Relaxed structures from a DFT study of a free-standing (001) film of 2 cation layers cut from monoclinic (P21/c) HfO2; with 2 × (O replaced by 2 F) on each face per 26 Å² cell

They can include metastable forms, forms that only their symmetry keeps from distorting, and reference structures, such as a clean host or a free molecule. Many lattices were held, and may come from another functional. Learned potentials proposed many of the starting structures, and made any amorphous part.

A film (8 F, 4 Hf and 4 O atoms), relaxed in r2SCAN+rVV10:
16
Lattice="5.0868 0 0 0 5.1829 0 0 0 20.3" pbc="T T F"
F 1.955 0.75 6.975
F 4.225 1.647 7.715
F 4.442 4.255 7.78
F 1.746 3.718 8.233
Hf 2.9 0.251 8.544
Hf 0.057 2.828 9.119
O 1.568 1.44 9.552
O 3.586 3.886 10.114
O 4.042 1.3 10.186
O 0.973 3.746 10.749
Hf 2.485 2.358 11.181
Hf 4.728 4.935 11.757
F 0.796 1.468 12.067
F 3.186 0.931 12.52
F 3.404 3.539 12.586
F 0.587 4.436 13.325

A film (8 F, 4 Hf and 4 O atoms), relaxed in r2SCAN+rVV10:
16
Lattice="5.0868 0 0 0 5.1829 0 0 0 20.7" pbc="T T F"
F 2.259 0.487 6.992
F 4.548 1.355 7.95
F 4.069 3.854 7.898
Hf 2.955 0.261 8.733
F 1.146 4.496 9.041
Hf 0.019 2.763 9.337
O 1.854 1.909 9.393
O 3.54 3.941 10.307
O 4.087 1.251 10.394
O 0.685 3.284 11.308
Hf 2.52 2.429 11.364
F 1.394 0.696 11.657
Hf 4.672 4.932 11.968
F 3.556 1.338 12.803
F 3.079 3.837 12.751
F 0.283 4.708 13.708
